Relaxed structures from a DFT study of interstitial H in amorphous In-Ga oxide (In:Ga = 1:1)

They can include metastable forms and reference structures, such as a clean host or a free molecule. Learned potentials proposed many of the starting structures, and made any amorphous part.

A periodic cell (Ga36HIn36O108, charge +1), relaxed in r2SCAN:
181
Lattice="13.3057 0 0 0 13.3057 0 0 0 13.3057" pbc="T T T"
In 11.015 12.96 0.049
In 8.741 6.245 0.102
O 11.611 10.891 0.109
O 10.253 7.698 0.29
O 2.418 5.847 0.431
In 0.62 1.631 0.509
O 5.277 2.714 0.552
O 8.105 4.206 0.744
Ga 11.858 4.125 0.793
O 6.644 6.268 0.822
In 6.06 8.366 0.83
O 6.061 10.46 0.874
Ga 9.221 2.785 1.11
In 2.958 7.655 1.116
O 12.644 5.727 1.232
Ga 7.908 0.03 1.322
Ga 2.268 10.983 1.309
Ga 3.608 2.848 1.449
O 9.479 12.472 1.436
In 12.892 9.645 1.535
O 12.093 0.701 1.579
O 1.809 9.221 1.605
O 0.056 3.251 1.845
O 9.344 9.623 1.828
In 1.218 5.094 1.887
O 8.065 1.719 2.006
O 10.658 3.48 2.051
O 0.601 11.332 2.095
O 1.32 0.6 2.192
O 4.603 7.924 2.344
O 9.216 6.29 2.395
O 3.53 11.776 2.415
O 4.053 1.394 2.504
Ga 9.933 8.009 2.519
O 6.52 13.013 2.451
In 7.124 5.309 2.633
O 11.816 8.21 2.635
O 2.763 3.899 2.732
Ga 9.756 11.185 2.72
Ga 12.956 12.739 2.657
In 6.092 1.835 2.797
In 5.575 11.191 2.852
O 5.546 3.917 2.992
Ga 2.859 0.108 3.081
O 11.489 11.408 3.283
In 12.573 2.114 3.407
O 1.086 6.608 3.41
O 6.352 9.332 3.593
O 8.239 3.885 3.73
In 10.093 4.755 3.792
Ga 12.657 7.108 3.839
Ga 4.083 4.374 3.993
O 8.398 11.296 3.967
H 1.515 3.382 4.052
Ga 5.15 7.818 4.106
O 11.975 5.439 4.19
O 6.607 6.624 4.241
O 12.673 0.225 4.307
O 9.358 8.446 4.309
O 3.789 6.129 4.406
Ga 7.861 9.585 4.582
O 0.892 3.03 4.721
O 6.771 1.561 4.768
O 2.521 0.192 4.855
O 11.347 2.968 4.894
O 5.774 12.039 4.86
Ga 2.143 6.642 4.963
In 7.662 13.004 4.971
Ga 11.495 12.069 5.089
Ga 7.607 3.103 5.272
O 10.016 13.293 5.29
O 12.189 7.956 5.438
O 3.852 3.311 5.468
O 9.074 5.604 5.637
O 1.659 8.334 5.574
O 4.598 8.361 5.747
Ga 10.541 8.719 5.74
Ga 7.256 6.023 5.833
O 10.486 10.54 5.809
Ga 10.488 1.641 5.884
In 12.834 4.425 5.855
In 2.411 1.919 6.088
O 6.509 4.329 6.093
O 3.02 10.994 6.066
O 1.113 5.811 6.272
Ga 3.118 9.222 6.258
O 8.956 2.579 6.37
O 7.757 9.715 6.397
O 12.751 11.726 6.396
In 4.631 12.212 6.496
In 1.432 12.376 6.452
O 0.751 1.024 7.011
In 0.235 7.843 7.073
O 7.864 12.872 7.081
In 4.8 3.994 7.247
Ga 9.85 6.003 7.22
In 9.165 11.262 7.214
O 3.248 0.197 7.344
O 11.636 5.595 7.275
O 9.794 7.86 7.276
O 7 6.845 7.455
O 11.175 1.885 7.607
O 0.215 3.68 7.727
O 3.707 5.699 7.761
Ga 7.499 8.681 7.933
O 3.078 2.932 8.039
Ga 12.96 1.95 8.095
O 2.715 8.727 8.069
O 12.255 9.134 8.194
Ga 12.483 11.047 8.196
O 1.087 11.173 8.226
In 1.925 4.75 8.324
O 5.609 11.883 8.345
In 9.438 2.792 8.396
O 5.674 9.005 8.465
O 10.771 11.734 8.545
O 9.159 4.925 8.641
In 4.331 7.432 8.633
Ga 6.939 13.264 8.658
O 5.481 1.21 8.785
O 0.602 6.504 8.869
O 8.706 10.023 8.855
O 6.011 4.191 9.002
Ga 12.229 5.677 9.011
In 3.417 1.131 9.192
O 7.89 1.709 9.153
In 10.348 8.558 9.247
Ga 2.01 10.007 9.237
In 7.274 5.806 9.406
Ga 5.262 10.503 9.455
Ga 6.29 2.561 9.728
O 8.158 7.746 9.664
O 13.043 1.406 9.841
O 10.997 6.673 9.997
O 12.122 4.212 10.11
O 3.508 10.678 10.121
O 7.735 12.669 10.236
In 9.607 11.511 10.325
O 12.893 11.634 10.286
O 3.02 6.902 10.363
O 9.886 2.781 10.492
O 5.709 7.003 10.456
Ga 1.244 7.28 10.526
O 0.98 9.074 10.468
O 1.853 4.048 10.56
O 2.261 13.256 10.558
Ga 0.418 13.189 10.678
In 10.036 4.878 10.806
O 4.164 2.179 10.933
Ga 6.992 8.346 10.985
O 10.73 9.644 11.002
O 6.2 10.007 10.952
In 8.554 1.112 11.328
In 11.574 1.875 11.308
Ga 0.221 4.37 11.314
O 10.417 13.283 11.291
O 8.012 5.333 11.444
O 6.833 2.507 11.515
Ga 3.175 11.905 11.522
O 0.227 6.193 11.607
In 12.742 10.125 11.635
Ga 3.202 3.543 11.725
Ga 4.284 6.612 11.669
O 4.838 12.556 11.943
O 4.553 4.814 12
O 8.713 11.161 12.225
O 13.001 0.462 12.329
In 5.349 1.183 12.429
In 6.663 11.447 12.39
O 12.763 3.239 12.59
O 7.732 8.268 12.669
In 6.459 4.277 12.754
O 10.676 5.122 12.796
O 2.08 11.392 12.843
O 7.218 0.187 12.918
In 12.047 6.883 12.936
O 4.385 7.956 12.869
O 9.925 1.76 13.046
O 13.085 8.639 13.022
In 9.7 9.605 13.012
O 2.463 2.718 13.279

A periodic cell (Ga36HIn36O108, charge +1), relaxed in HSE06:
181
Lattice="13.3057 0 0 0 13.3057 0 0 0 13.3057" pbc="T T T"
O 2.414 2.737 0.014
In 10.997 12.935 0.035
In 8.714 6.249 0.084
O 11.589 10.871 0.097
O 10.228 7.697 0.27
In 0.575 1.624 0.532
O 5.24 2.698 0.514
O 2.391 5.867 0.476
O 8.055 4.222 0.706
Ga 11.836 4.112 0.8
O 6.649 6.302 0.845
In 6.043 8.365 0.824
O 6.041 10.451 0.892
Ga 9.176 2.804 1.071
In 2.957 7.659 1.14
O 12.638 5.705 1.219
Ga 7.888 0.053 1.295
Ga 2.261 10.996 1.318
O 9.449 12.479 1.421
O 12.092 0.625 1.528
Ga 3.598 2.835 1.455
In 12.908 9.623 1.503
O 1.804 9.232 1.588
O 9.325 9.63 1.812
O 0.02 3.241 1.877
In 1.2 5.077 1.9
O 8.015 1.743 1.964
O 10.573 3.547 1.992
O 0.569 11.347 2.05
O 1.276 0.726 2.302
O 9.203 6.314 2.383
O 4.597 7.947 2.352
O 3.497 11.8 2.442
O 6.492 13.02 2.407
O 4.048 1.399 2.525
Ga 9.92 8.026 2.507
In 7.107 5.319 2.625
O 11.81 8.213 2.613
Ga 12.817 12.658 2.649
O 2.767 3.903 2.741
Ga 9.711 11.192 2.703
In 6.082 1.824 2.818
In 5.561 11.22 2.862
O 5.545 3.91 2.985
Ga 2.835 0.132 3.111
O 11.434 11.395 3.299
O 1.06 6.606 3.407
In 12.936 2.02 3.527
O 6.327 9.373 3.624
O 8.245 3.923 3.716
In 10.097 4.779 3.721
Ga 12.633 7.107 3.831
Ga 4.094 4.38 3.994
O 8.386 11.315 3.976
H 1.676 3.437 4.111
Ga 5.148 7.84 4.108
O 11.945 5.45 4.21
O 6.585 6.622 4.24
O 12.711 0.128 4.317
O 9.344 8.476 4.293
O 3.761 6.123 4.414
Ga 7.849 9.606 4.59
O 6.838 1.57 4.754
O 1.051 3.085 4.776
O 2.537 0.205 4.889
O 11.541 2.9 4.869
O 5.771 12.094 4.863
Ga 2.119 6.655 4.955
In 7.682 13.011 5.001
Ga 11.479 12.047 5.122
O 10.043 -0.001 5.294
Ga 7.655 3.121 5.261
O 12.169 7.97 5.419
O 3.905 3.318 5.482
O 9.088 5.624 5.616
O 1.644 8.339 5.594
O 4.566 8.38 5.73
Ga 10.519 8.712 5.732
Ga 10.569 1.654 5.836
Ga 7.276 6.024 5.817
O 10.475 10.532 5.832
In 12.838 4.426 5.858
In 2.495 1.912 6.142
O 6.545 4.326 6.101
O 3.009 11.006 6.092
O 9.056 2.633 6.308
O 1.072 5.842 6.257
Ga 3.098 9.23 6.271
O 7.762 9.703 6.406
O 12.751 11.718 6.415
In 4.626 12.203 6.499
In 1.424 12.387 6.467
O 0.787 1.04 6.998
In 0.2 7.814 7.052
O 7.886 12.847 7.084
In 4.812 4.053 7.238
Ga 9.853 5.99 7.209
In 9.165 11.235 7.242
O 11.635 5.572 7.277
O 9.811 7.846 7.272
O 3.29 0.212 7.371
O 7.022 6.838 7.443
O 11.213 1.882 7.582
O 0.247 3.681 7.726
O 3.687 5.704 7.803
Ga 7.485 8.668 7.936
Ga 12.988 1.951 8.087
O 3.123 2.942 8.061
O 2.732 8.746 8.085
O 12.265 9.11 8.196
Ga 12.486 11.024 8.196
O 1.084 11.18 8.237
O 5.63 11.863 8.325
In 9.489 2.787 8.355
In 1.931 4.728 8.378
O 5.666 8.985 8.482
O 9.159 4.906 8.624
O 10.773 11.691 8.563
In 4.297 7.439 8.677
Ga 6.957 13.249 8.652
O 5.507 1.167 8.889
O 0.599 6.491 8.873
O 8.705 9.998 8.86
O 6.019 4.196 8.989
Ga 12.224 5.674 9.01
O 7.921 1.727 9.069
In 3.443 1.139 9.221
In 10.343 8.545 9.236
Ga 2.003 10.013 9.246
In 7.28 5.809 9.393
Ga 5.257 10.499 9.448
Ga 6.367 2.57 9.675
O 8.134 7.739 9.66
O 13.04 1.389 9.826
O 10.968 6.657 9.965
O 12.119 4.214 10.109
O 3.509 10.677 10.121
O 7.806 12.7 10.201
In 9.611 11.498 10.331
O 12.911 11.627 10.307
O 3.001 6.91 10.39
O 9.907 2.759 10.463
O 5.69 6.995 10.46
Ga 1.222 7.279 10.528
O 0.973 9.073 10.469
O 2.271 13.237 10.536
O 1.835 4.059 10.594
Ga 0.432 13.187 10.676
In 10.027 4.86 10.795
O 6.198 10.017 10.945
O 4.098 2.155 10.987
Ga 6.971 8.346 10.975
O 10.717 9.631 10.989
In 8.573 1.108 11.316
In 11.583 1.857 11.299
Ga 0.194 4.378 11.331
O 10.43 13.266 11.307
O 7.999 5.319 11.421
O 6.837 2.495 11.475
Ga 3.19 11.909 11.519
O 0.196 6.2 11.606
In 12.711 10.106 11.617
Ga 4.274 6.607 11.681
Ga 3.174 3.532 11.765
O 4.854 12.547 11.937
O 4.532 4.812 12.017
O 8.687 11.131 12.206
O 13.024 0.49 12.309
In 5.36 1.176 12.391
In 6.647 11.423 12.419
O 12.732 3.241 12.599
In 6.438 4.25 12.719
O 7.704 8.265 12.656
O 10.655 5.14 12.77
O 7.216 0.172 12.884
O 4.369 7.942 12.887
O 2.124 11.427 12.866
O 9.882 1.765 13.022
In 12.024 6.871 12.95
O 13.054 8.629 13
In 9.688 9.598 13.003

A periodic cell (Ga36In36O108), relaxed in r2SCAN:
180
Lattice="13.3057 0 0 0 13.3057 0 0 0 13.3057" pbc="T T T"
In 8.76 6.219 0.105
O 11.595 10.848 0.089
O 10.265 7.692 0.305
O 2.31 5.861 0.44
In 0.554 1.609 0.535
O 5.284 2.693 0.516
O 8.075 4.194 0.711
Ga 11.874 4.1 0.844
O 6.656 6.275 0.834
In 6.041 8.342 0.839
O 6.037 10.441 0.873
Ga 9.201 2.777 1.061
In 2.916 7.634 1.137
Ga 7.907 0.022 1.304
O 12.648 5.703 1.286
Ga 2.263 10.997 1.306
Ga 3.614 2.798 1.396
O 9.467 12.445 1.414
O 12.083 0.611 1.473
In 12.904 9.657 1.531
O 1.807 9.243 1.629
O 9.328 9.607 1.823
O 0.044 3.225 1.904
O 8.054 1.712 1.973
O 10.582 3.528 1.981
In 1.225 5.038 1.973
O 0.581 11.397 2.036
O 1.28 0.743 2.326
O 9.226 6.273 2.383
O 4.574 7.911 2.355
O 3.508 11.793 2.428
O 6.528 12.997 2.442
O 4.07 1.357 2.469
Ga 9.939 7.989 2.504
O 2.88 3.927 2.622
In 7.164 5.3 2.637
O 11.826 8.218 2.629
Ga 12.819 12.715 2.645
Ga 9.736 11.168 2.708
In 6.099 1.83 2.797
In 5.566 11.189 2.854
O 5.61 3.904 3.025
Ga 2.851 0.124 3.104
O 11.467 11.387 3.29
O 1.109 6.621 3.423
O 6.341 9.321 3.584
In 13.169 2.081 3.673
O 8.281 3.872 3.72
In 10.17 4.664 3.778
Ga 12.669 7.114 3.837
Ga 4.087 4.333 3.973
O 8.398 11.281 3.971
Ga 5.139 7.787 4.11
O 11.993 5.46 4.206
O 6.617 6.62 4.244
O 12.712 0.15 4.331
O 9.361 8.444 4.293
O 3.798 6.09 4.435
Ga 7.854 9.565 4.571
O 6.8 1.547 4.76
O 11.472 2.921 4.801
O 2.502 0.238 4.869
O 1.041 3.199 4.94
O 5.776 12.041 4.855
Ga 2.157 6.635 4.983
In 7.681 12.996 4.966
Ga 11.506 12.043 5.121
Ga 7.64 3.092 5.252
O 10.044 13.274 5.306
O 4.012 3.247 5.449
O 12.206 7.976 5.434
O 9.11 5.614 5.608
O 1.665 8.346 5.562
O 4.592 8.369 5.74
Ga 10.543 8.696 5.724
Ga 10.575 1.65 5.796
Ga 7.302 6.018 5.822
O 10.505 10.519 5.813
In 12.9 4.417 5.853
In 2.427 2.01 6.066
O 6.598 4.319 6.137
O 3.016 11.016 6.062
Ga 3.113 9.241 6.243
O 9.029 2.57 6.3
O 1.13 5.866 6.33
O 7.767 9.701 6.386
O 12.767 11.732 6.431
In 4.633 12.226 6.491
In 1.44 12.425 6.477
O 0.79 1.077 7.054
In 0.245 7.831 7.077
O 7.864 12.845 7.068
In 4.84 4.013 7.222
O 11.641 5.551 7.22
Ga 9.87 5.981 7.208
In 9.178 11.248 7.206
O 3.264 0.218 7.335
O 9.805 7.844 7.262
O 7.016 6.844 7.444
O 11.222 1.915 7.551
O 3.747 5.713 7.749
O 0.171 3.794 7.894
Ga 7.525 8.668 7.928
O 3.097 2.97 8.032
Ga 12.983 2.005 8.11
O 2.728 8.734 8.061
O 12.285 9.134 8.206
Ga 12.502 11.047 8.219
O 1.112 11.197 8.249
In 9.465 2.767 8.339
O 5.612 11.876 8.337
In 1.973 4.786 8.363
O 5.699 9.002 8.463
O 10.776 11.726 8.541
O 9.148 4.892 8.603
In 4.345 7.445 8.628
Ga 6.944 13.255 8.641
O 5.485 1.195 8.793
O 8.73 9.995 8.841
Ga 12.293 5.502 8.935
O 0.601 6.488 8.89
O 6.001 4.195 9.011
O 7.899 1.701 9.089
In 3.411 1.151 9.175
In 10.39 8.504 9.23
Ga 2.021 10.002 9.236
In 7.288 5.795 9.389
Ga 5.278 10.498 9.452
Ga 6.319 2.556 9.691
O 8.173 7.726 9.666
O 13.032 1.389 9.827
O 11.026 6.584 9.866
O 3.525 10.655 10.124
O 12.114 4.16 10.19
O 7.752 12.665 10.212
O 3.011 6.888 10.348
In 9.611 11.482 10.307
O 12.886 11.616 10.286
O 9.882 2.763 10.45
O 5.707 6.996 10.46
Ga 1.227 7.266 10.529
O 0.995 9.068 10.472
O 2.266 13.238 10.524
O 1.846 4.053 10.589
Ga 0.42 13.179 10.654
In 10.051 4.875 10.786
O 4.152 2.169 10.926
O 6.217 9.995 10.946
Ga 7.003 8.328 10.983
O 10.732 9.597 10.989
In 8.569 1.103 11.295
In 11.58 1.888 11.297
O 10.426 13.261 11.258
Ga 0.224 4.375 11.369
O 8.014 5.323 11.426
O 6.842 2.492 11.48
Ga 3.183 11.905 11.502
O 0.215 6.196 11.626
In 12.736 10.09 11.623
Ga 3.189 3.517 11.737
Ga 4.27 6.607 11.663
O 4.851 12.539 11.919
O 4.529 4.809 12.015
O 8.718 11.143 12.208
O 13.016 0.465 12.287
In 5.365 1.169 12.391
In 6.666 11.425 12.396
O 12.762 3.231 12.637
In 6.45 4.271 12.724
O 7.735 8.261 12.669
O 10.684 5.141 12.778
O 2.104 11.406 12.841
O 7.223 0.165 12.896
O 4.356 7.932 12.886
O 9.9 1.749 12.999
In 12.074 6.865 13
O 13.111 8.628 13.03
In 9.69 9.579 13.004
O 2.442 2.652 13.257
In 11 12.915 13.299

A periodic cell (Ga36HIn36O108, charge -1), relaxed in r2SCAN:
181
Lattice="13.3057 0 0 0 13.3057 0 0 0 13.3057" pbc="T T T"
In 11.006 12.919 0.025
O 2.346 2.737 0.076
In 8.721 6.227 0.083
O 11.61 10.851 0.111
O 10.229 7.7 0.327
O 2.17 5.876 0.402
O 5.249 2.628 0.507
In 0.522 1.634 0.581
O 8.023 4.205 0.722
In 5.97 8.313 0.738
O 6.633 6.293 0.827
Ga 11.815 4.108 0.867
O 6.031 10.396 0.894
Ga 9.157 2.79 1.05
In 2.866 7.629 1.067
Ga 7.872 0.026 1.258
O 12.584 5.707 1.322
Ga 2.238 10.998 1.323
Ga 3.61 2.813 1.436
O 9.443 12.464 1.417
O 12.061 0.622 1.514
In 12.895 9.657 1.568
O 1.802 9.242 1.671
O 9.306 9.634 1.831
O 13.296 3.237 1.947
O 8.03 1.703 1.954
O 10.527 3.529 1.993
In 1.178 5.037 1.98
O 0.564 11.399 2.069
O 4.534 7.945 2.306
O 6.437 13.002 2.318
O 1.242 0.742 2.381
O 9.195 6.283 2.39
Ga 9.886 8.005 2.507
O 3.463 11.819 2.452
O 4.017 1.404 2.56
O 2.876 4.005 2.617
In 7.14 5.304 2.622
O 11.775 8.235 2.639
In 6.068 1.828 2.75
Ga 9.713 11.194 2.719
Ga 12.816 12.727 2.676
In 5.529 11.214 2.846
O 5.578 3.921 3.022
Ga 2.821 0.148 3.169
O 11.443 11.408 3.31
O 1.059 6.677 3.376
In 13.137 2.088 3.706
O 8.259 3.896 3.724
O 6.229 9.377 3.704
In 10.148 4.667 3.794
Ga 12.613 7.111 3.832
Ga 4.064 4.386 3.988
O 8.357 11.321 3.965
Ga 5.092 7.784 4.068
O 11.983 5.443 4.192
O 6.587 6.657 4.218
O 9.292 8.478 4.291
O 12.704 0.148 4.37
O 3.763 6.18 4.382
Ga 7.803 9.617 4.595
O 6.816 1.546 4.696
O 11.45 2.923 4.804
O 5.762 12.115 4.841
O 2.52 0.292 4.947
Ga 2.103 6.712 4.924
O 1.007 3.209 4.963
In 7.686 13.019 5.031
Ga 7.605 3.095 5.244
Ga 11.521 12.043 5.151
O 3.911 3.321 5.443
O 12.121 7.963 5.431
O 10.059 13.267 5.391
O 1.602 8.43 5.528
O 9.114 5.675 5.61
Ga 10.467 8.704 5.727
Ga 10.584 1.665 5.829
Ga 7.304 6.028 5.78
O 4.497 8.35 5.77
O 10.514 10.526 5.834
In 12.913 4.444 5.866
O 3.022 11.107 5.994
In 2.393 2.085 6.15
O 6.591 4.364 6.081
O 1.063 5.963 6.248
Ga 3.007 9.351 6.221
O 9.013 2.569 6.276
O 7.82 9.748 6.409
O 12.795 11.727 6.453
In 4.615 12.351 6.47
In 1.44 12.48 6.536
In 0.186 7.807 7.049
O 0.748 1.12 7.084
O 7.857 12.848 7.114
O 11.604 5.5 7.195
Ga 9.853 5.974 7.244
In 9.236 11.31 7.249
In 4.914 3.782 7.257
O 9.739 7.846 7.282
O 3.274 0.275 7.438
O 6.889 6.891 7.385
H 5.596 2.105 7.49
O 11.229 2.008 7.575
O 3.859 5.615 7.649
In 4.681 7.464 7.775
Ga 7.663 8.692 7.947
O 0.221 3.892 7.975
O 2.88 8.74 8.014
O 2.995 2.979 8.149
Ga 12.994 2.093 8.167
O 12.284 9.121 8.211
Ga 12.547 11.028 8.239
O 1.161 11.097 8.223
In 9.4 2.765 8.322
O 5.608 11.869 8.287
O 5.833 9.034 8.445
In 2.145 4.883 8.633
O 9.06 4.885 8.584
O 10.85 11.766 8.564
Ga 6.927 13.205 8.726
Ga 12.346 5.377 8.88
O 0.571 6.492 8.863
O 8.85 9.995 8.86
O 7.797 1.69 8.97
O 5.949 4.217 9.168
Ga 2.097 9.921 9.228
In 3.42 1.198 9.295
In 10.449 8.472 9.258
In 7.229 5.801 9.441
Ga 5.272 10.482 9.414
O 8.193 7.716 9.636
O 5.504 0.848 9.679
Ga 6.306 2.532 9.68
O 11.013 6.503 9.753
O 13.018 1.386 9.853
O 3.548 10.648 10.136
O 12.053 4.1 10.211
O 7.917 12.648 10.175
O 2.872 6.576 10.289
In 9.704 11.469 10.34
O 12.94 11.601 10.3
O 9.817 2.727 10.425
O 5.75 7.023 10.474
Ga 1.191 7.222 10.527
O 1.053 9.032 10.485
O 2.263 13.207 10.572
O 1.745 4.024 10.696
Ga 0.423 13.191 10.698
In 10.025 4.867 10.768
Ga 7 8.351 10.945
O 6.25 10.041 10.909
O 10.802 9.573 11.021
O 3.962 2.255 11.07
In 8.56 1.088 11.307
In 11.55 1.895 11.303
O 10.463 13.261 11.301
Ga 0.126 4.388 11.425
O 8.029 5.34 11.446
O 6.87 2.531 11.489
Ga 4.247 6.629 11.494
Ga 3.163 11.86 11.541
O 0.078 6.213 11.593
In 12.819 10.099 11.669
Ga 3.098 3.629 11.886
O 4.487 4.872 12.1
O 4.779 12.464 12.134
In 5.338 1.149 12.226
O 8.723 11.138 12.217
O 13.018 0.475 12.327
In 6.652 11.4 12.434
O 7.724 8.281 12.639
O 12.692 3.229 12.682
In 6.398 4.248 12.72
O 7.22 0.154 12.833
O 10.653 5.152 12.774
O 4.27 7.923 12.792
O 2.028 11.309 12.833
O 9.885 1.771 12.998
In 12.04 6.883 13.045
In 9.696 9.588 13.016
O 13.126 8.621 13.072

A periodic cell (Ga36HIn36O108, charge -1), relaxed in HSE06:
181
Lattice="13.3057 0 0 0 13.3057 0 0 0 13.3057" pbc="T T T"
In 11.015 12.898 0.035
O 2.353 2.728 0.077
In 8.709 6.231 0.083
O 11.605 10.841 0.097
O 10.217 7.696 0.305
O 2.184 5.898 0.437
O 5.241 2.613 0.478
In 0.526 1.631 0.584
O 8.001 4.216 0.709
In 5.975 8.319 0.745
Ga 11.815 4.1 0.861
O 6.665 6.333 0.873
O 6.033 10.395 0.91
Ga 9.142 2.806 1.04
In 2.889 7.641 1.078
Ga 7.867 0.038 1.249
O 12.595 5.691 1.3
Ga 2.235 11.012 1.336
Ga 3.62 2.805 1.433
O 9.433 12.466 1.406
O 12.072 0.598 1.495
In 12.908 9.642 1.535
O 1.8 9.247 1.628
O 9.325 9.641 1.825
O 8.004 1.719 1.927
O 13.299 3.231 1.947
O 10.514 3.543 1.977
In 1.182 5.039 1.976
O 0.548 11.379 2.078
O 4.538 7.967 2.316
O 6.442 13.003 2.318
O 1.243 0.735 2.371
O 9.208 6.293 2.399
Ga 9.892 8.013 2.507
O 3.459 11.82 2.477
O 4.025 1.404 2.567
O 2.873 3.994 2.61
In 7.128 5.308 2.63
O 11.784 8.237 2.622
Ga 9.706 11.204 2.716
Ga 12.811 12.72 2.68
In 6.069 1.819 2.77
In 5.53 11.23 2.859
O 5.572 3.911 3.02
Ga 2.818 0.157 3.177
O 11.421 11.436 3.324
O 1.042 6.671 3.375
In 13.146 2.091 3.707
O 8.258 3.919 3.725
O 6.219 9.404 3.733
In 10.14 4.688 3.772
Ga 12.603 7.115 3.83
Ga 4.054 4.381 3.984
O 8.36 11.33 3.973
Ga 5.093 7.795 4.072
O 11.959 5.457 4.2
O 6.574 6.655 4.226
O 9.295 8.501 4.286
O 12.694 0.167 4.354
O 3.742 6.175 4.375
Ga 7.804 9.63 4.602
O 6.861 1.548 4.689
O 11.457 2.931 4.789
O 2.48 0.307 4.946
Ga 2.088 6.715 4.918
O 5.764 12.142 4.854
O 0.987 3.193 4.989
In 7.695 13.018 5.048
Ga 7.619 3.108 5.246
Ga 11.511 12.064 5.156
O 12.11 7.976 5.419
O 10.061 13.292 5.391
O 3.893 3.336 5.453
O 1.597 8.425 5.549
O 9.1 5.677 5.623
Ga 10.459 8.714 5.729
Ga 10.588 1.687 5.82
Ga 7.294 6.025 5.786
O 4.475 8.344 5.768
In 12.9 4.445 5.861
O 10.517 10.535 5.852
O 3.028 11.109 6.005
O 6.578 4.361 6.07
In 2.392 2.084 6.156
O 1.023 5.975 6.221
Ga 2.996 9.354 6.233
O 9.029 2.598 6.278
O 7.833 9.73 6.416
O 12.796 11.756 6.45
In 4.632 12.318 6.492
In 1.449 12.485 6.544
In 0.16 7.793 7.034
O 0.782 1.115 7.129
O 7.867 12.812 7.115
O 11.599 5.487 7.198
Ga 9.851 5.968 7.248
In 4.903 3.804 7.257
O 9.752 7.839 7.282
In 9.241 11.287 7.27
O 3.305 0.271 7.425
O 6.874 6.89 7.385
H 5.581 2.138 7.52
O 11.239 2.023 7.563
O 3.845 5.62 7.68
In 4.676 7.465 7.758
O 0.227 3.892 7.977
Ga 7.65 8.686 7.957
O 2.907 8.758 8.024
Ga 12.998 2.095 8.172
O 2.996 2.976 8.155
O 12.284 9.11 8.198
Ga 12.548 11.018 8.216
O 1.155 11.075 8.204
In 9.417 2.768 8.322
O 5.623 11.858 8.299
O 5.824 9.024 8.455
O 9.063 4.88 8.592
O 10.854 11.735 8.58
In 2.144 4.863 8.662
Ga 6.948 13.204 8.723
O 7.801 1.7 8.918
Ga 12.347 5.379 8.878
O 0.579 6.482 8.861
O 8.851 9.98 8.866
O 5.966 4.223 9.165
Ga 2.092 9.92 9.232
In 3.44 1.193 9.276
In 10.448 8.466 9.25
Ga 5.262 10.473 9.421
In 7.231 5.801 9.454
Ga 6.323 2.528 9.64
O 8.175 7.712 9.633
O 5.519 0.848 9.657
O 11.004 6.502 9.743
O 12.992 1.379 9.854
O 3.539 10.658 10.136
O 12.053 4.111 10.209
O 7.968 12.681 10.156
O 2.865 6.564 10.324
In 9.706 11.464 10.349
O 12.976 11.598 10.309
O 9.831 2.712 10.419
O 5.755 7.011 10.496
Ga 1.187 7.213 10.529
O 1.047 9.021 10.477
O 2.271 13.213 10.552
O 1.747 4.021 10.713
Ga 0.432 13.2 10.699
In 10.03 4.86 10.767
Ga 6.99 8.35 10.948
O 6.242 10.04 10.914
O 10.793 9.571 11.005
O 3.966 2.233 11.06
In 8.574 1.085 11.319
In 11.549 1.878 11.315
O 10.468 13.245 11.336
Ga 0.121 4.385 11.424
O 8.036 5.33 11.447
O 6.878 2.511 11.461
Ga 4.253 6.614 11.508
Ga 3.17 11.879 11.538
O 0.073 6.207 11.597
In 12.792 10.084 11.639
Ga 3.11 3.602 11.884
O 4.499 4.853 12.105
O 4.798 12.467 12.111
In 5.352 1.142 12.202
O 8.702 11.102 12.197
O 13.036 0.495 12.323
In 6.643 11.382 12.452
O 7.711 8.281 12.637
O 12.684 3.226 12.679
In 6.406 4.209 12.692
O 7.223 0.137 12.823
O 10.644 5.156 12.766
O 4.288 7.904 12.809
O 2.067 11.358 12.859
O 9.867 1.786 12.991
In 12.029 6.871 13.044
O 13.089 8.618 13.044
In 9.694 9.584 13.014
